Relaxed structures: amorphous Zr39Al31Hf30 oxide

A learned potential made each cell by melting and quenching, and DFT then relaxed it at 0 K.

A cell of the glass, with its volume free (Al12Hf10O66Zr14), relaxed in r2SCAN+rVV10:
102
Lattice="10.6225 0 0 0 10.6225 0 0 0 10.6225" pbc="T T T"
O 0.445 3.61 0.001
O 3.888 2.224 0.198
O 9.925 8.365 0.208
O 1.889 9.364 0.184
Hf 0.021 10.36 0.381
O 6.559 0.704 0.574
O 5.331 5.307 0.646
O 7.888 6.141 0.817
Hf 8.008 2.251 0.867
O 6.161 3.219 1.187
O 9.429 0.96 1.342
Zr 1.989 3.185 1.263
O 1.676 1.024 1.358
O 10.257 5.868 1.471
O 4.072 10.467 1.58
O 5.964 7.328 1.74
Zr 3.991 6.431 1.829
O 2.045 7.096 1.777
O 8.564 3.907 1.976
Zr 5.34 1.544 2.087
Zr 9.41 7.744 2.123
Zr 6.84 5.095 2.238
O 7.873 9.279 2.233
O 3.247 4.5 2.292
O 10.494 9.523 2.416
Zr 5.882 9.155 2.574
Al 2.767 0.437 2.664
O 0.646 3.396 2.778
Al 8.91 0.059 2.931
O 7.527 1.401 2.881
O 3.424 2.094 2.913
Zr 9.875 4.944 3.325
O 4.08 7.984 3.29
O 8.217 6.384 3.428
O 5.185 5.483 3.544
O 5.326 0.16 3.692
Al 4.122 3.713 3.662
O 0.047 6.939 3.668
Hf 1.904 7.825 3.724
O 5.722 2.958 3.754
O 2.128 9.87 3.758
O 9.915 1.197 4.009
Al 0.416 2.533 4.302
Al 7.29 2.361 4.386
O 6.426 8.558 4.495
O 9.106 9.45 4.5
O 8.268 3.829 4.588
O 2.826 6.423 4.816
Zr 0.384 10.292 4.929
Hf 4.999 7.042 5.019
O 1.562 1.485 5.089
O 0.109 4.075 5.113
O 3.192 3.603 5.157
Zr 8.324 7.744 5.426
O 7.188 1.058 5.638
O 1.074 8.41 5.644
Hf 5.529 10.42 5.724
Al 2.966 5.108 5.966
O 4.209 1.092 6.124
Al 2.849 2.117 6.128
O 6.75 6.624 6.075
O 4.352 8.654 6.146
O 4.567 5.536 6.429
O 9.654 6.416 6.361
Hf 9.199 4.273 6.513
O 10.577 0.134 6.826
O 9.135 2.334 6.968
O 1.748 5.32 7.142
O 8.494 8.93 7.069
Zr 0.861 7.147 7.217
Zr 8.446 0.583 7.321
O 7.291 4.322 7.254
Al 6.002 5.559 7.431
O 2.282 2.681 7.675
O 6.127 9.986 7.662
Al 1.02 10.351 8.144
Hf 4.29 8.709 8.163
O 2.773 10.207 8.209
O 10.078 4.362 8.308
O 2.645 7.531 8.322
O 5.535 6.986 8.435
O 0.338 8.694 8.472
Al 7.024 3.234 8.622
O 7.031 1.482 8.704
Zr 1.416 4.052 8.784
O 5.509 4.107 8.897
Hf 8.888 8.462 9.016
O 8.223 6.551 9.107
O 9.123 10.511 9.294
O 0.6 6.2 9.44
O 1.03 0.8 9.55
Al 6.395 10.551 9.519
O 4.715 10.008 9.724
O 8.167 3.562 9.941
O 7.083 8.874 9.969
Hf 3.041 0.358 10.249
O 2.884 4.475 10.25
Zr 9.492 5.173 10.29
Zr 6.366 6.977 10.281
Hf 1.952 7.463 10.308
Al 4.613 3.881 10.395
O 3.966 7.396 10.611

A cell of the glass, with its volume free (Al10Hf11O63Zr13), relaxed in r2SCAN+rVV10:
97
Lattice="10.6147 0 0 0 10.6147 0 0 0 10.6147" pbc="T T T"
O 6.019 2.805 0.032
O 1.823 9.31 0.003
Zr 10.433 9.385 0.163
O 4.59 6.118 0.436
Al 10.231 2.022 0.529
O 3.628 3.597 0.525
O 3.618 0.586 0.611
Hf 8.661 5.321 0.938
O 4.335 8.595 1.002
Zr 6.142 7.441 1.112
O 6.355 0.375 1.242
Zr 5.437 4.423 1.441
Hf 2.63 2.112 1.455
O 0.046 4.87 1.503
Hf 2.387 7.828 1.486
O 8.865 9.681 1.502
O 0.85 1.117 1.668
O 0.343 8.106 1.687
O 8.986 1.777 1.815
O 8.242 7.044 1.794
O 7.493 4.065 1.995
Al 7.903 0.384 2.106
Zr 4.674 10.172 2.316
O 5.822 6.049 2.645
O 2.358 6.293 2.737
O 6.31 8.794 2.725
O 2.659 9.365 2.826
O 3.816 1.375 2.945
Zr 9.366 8.321 3.093
O 4.868 3.695 3.223
O 1.765 3.068 3.25
Zr 8.378 2.925 3.484
Zr 0.988 5.117 3.484
Hf 0.66 1.148 3.704
O 7.634 0.855 3.778
O 10.275 10.086 3.798
O 9.536 4.481 3.975
O 10.374 6.895 3.995
O 4.656 9.763 4.435
Al 2.894 9.782 4.502
Hf 5.54 5.218 4.556
O 9.781 1.881 4.709
Zr 3.547 2.558 4.685
O 7.025 3.564 4.781
Hf 6.362 8.42 4.768
O 8.243 9.103 4.793
O 2.209 0.741 4.883
O 7.439 6.575 4.859
O 4.777 7.061 4.992
Al 8.872 0.188 5.073
O 3.57 4.592 5.112
O 0.86 5.117 5.537
Zr 9.345 5.877 5.524
O 2.271 8.7 5.716
O 4.916 1.965 5.989
O 2.254 2.926 6.426
Al 2.321 4.739 6.439
O 7.941 1.024 6.53
Zr 6.648 2.635 6.501
O 5.956 4.85 6.543
O 10.107 10.245 6.462
Zr 3.944 7.828 6.67
O 5.787 8.813 6.737
O 10.38 7.309 6.865
O 3.063 6.142 7.217
Hf 0.878 8.975 7.212
O 8.7 5.419 7.394
O 10.25 2.357 7.893
Zr 9.375 0.671 8.069
O 1.466 0.247 8.195
Hf 1.612 2.338 8.187
Hf 6.749 5.465 8.231
O 7.597 7.425 8.156
O 2.74 8.599 8.24
O 7.205 3.4 8.317
Al 9.314 7.044 8.299
O 1.881 4.446 8.532
O 5.096 7.066 8.495
Al 6.211 8.49 8.487
O 4.779 4.396 8.828
O 3.49 1.777 8.92
O 10.038 8.753 8.883
O 5.192 10.037 9.025
Hf 3.575 5.894 9.248
O 7.614 0.941 9.379
Zr 3.166 10.298 9.405
Al 4.52 2.93 9.723
O 9.762 6.092 9.79
Al 7.589 2.677 9.854
O 10.075 0.632 10.068
Hf 0.692 4.875 10.173
O 6.879 8.739 10.211
Al 6.479 10.471 10.189
O 1.131 2.804 10.435
O 9.127 3.372 10.426
O 6.995 5.593 10.423
O 1.98 6.358 10.471

A cell of the glass, with its volume free (Al12Hf10O66Zr14), relaxed in r2SCAN+rVV10:
102
Lattice="10.6676 0 0 0 10.6676 0 0 0 10.6676" pbc="T T T"
O 1.75 1.497 0.161
O 10.442 9.499 0.309
O 2.534 4.055 0.481
O 9.128 1.766 0.613
O 0.806 6.86 0.632
O 4.86 8.903 0.732
O 7.848 9.212 0.801
O 6.835 6.505 1.039
O 3.357 6.987 1.089
O 0.087 4.501 1.237
O 5.97 3.348 1.414
O 6.731 0.641 1.465
O 3.896 2.038 1.478
O 2 9.69 1.451
Al 8.157 7.602 1.59
Al 0.64 8.385 1.565
Zr 8.926 0.116 1.821
Zr 1.904 5.494 1.811
Hf 9.114 3.409 2.018
Hf 5.797 5.204 2.096
Hf 2.28 0.991 2.19
O 0.19 0.624 2.415
O 9.741 8.212 2.4
Zr 3.566 8.604 2.352
O 3.807 4.983 2.569
Zr 5.493 1.655 2.675
O 7.689 4.539 2.867
O 4.018 0.02 2.973
O 1.732 7.55 2.966
O 8.525 1.773 3.09
O 7.706 7.362 3.385
O 5.164 8.28 3.534
O 10.304 3.429 3.655
O 8.982 10.166 3.838
O 1.847 1.852 3.88
O 1.615 5.163 4.042
Al 9.015 8.383 4.113
O 5.674 5.699 4.205
O 6.173 0.542 4.325
Zr 10.492 1.449 4.28
O 4.838 2.932 4.291
Zr 3.723 4.792 4.556
Al 6.373 7.444 4.677
O 2.721 9.148 4.766
Zr 7.527 4.821 4.938
Al 7.72 0.057 4.996
Zr 4.785 9.774 4.987
Al 0.293 4.338 5.085
Zr 1.626 7.329 5.098
O 10.243 7.742 5.218
O 9.425 5.174 5.331
O 7.44 8.984 5.327
Al 4.207 2.221 5.784
O 0.521 0.277 5.915
O 8.74 1.134 5.881
O 3.21 6.173 5.885
O 3.533 0.582 5.959
O 7.407 6.551 6.025
O 5.194 7.998 6.003
O 0.218 2.882 6.145
O 3.119 3.56 6.112
O 7.089 3.551 6.243
Al 2.03 10.178 6.295
O 0.803 5.675 6.531
O 5.793 10.334 6.789
Hf 9.458 6.541 6.907
O 1.736 8.49 6.884
O 5.198 2.101 7.232
Hf 10.093 1.411 7.314
Hf 6.526 8.531 7.444
Zr 2.405 4.824 7.578
Al 6.74 2.797 7.742
O 8.535 8.186 7.654
O 2.348 0.188 8.088
Hf 4.381 0.422 8.086
O 8.242 2.068 8.364
O 8.723 5.439 8.437
Al 1.693 7.723 8.433
O 2.995 6.492 8.608
O 10.33 10.37 8.598
O 0.004 7.301 8.677
O 3.064 3.182 8.849
O 6.059 7.045 8.888
O 4.891 9.253 8.88
O 7.399 9.868 9.045
O 0.035 2.378 9.121
O 6.191 3.78 9.103
O 0.974 4.673 9.064
Hf 9.12 8.889 9.459
O 2.383 8.705 9.704
O 5.092 1.164 9.829
Al 9.068 2.635 9.786
Zr 7.042 5.524 9.771
Al 1.552 3.108 9.909
Zr 1.311 10.445 9.886
Hf 4.233 7.45 9.983
Zr 10.243 5.658 10.146
Zr 4.446 3.285 10.494
O 8.629 4.181 10.621
O 8.814 7.085 10.559
Hf 6.134 10.18 10.577
O 4.99 5.324 10.662
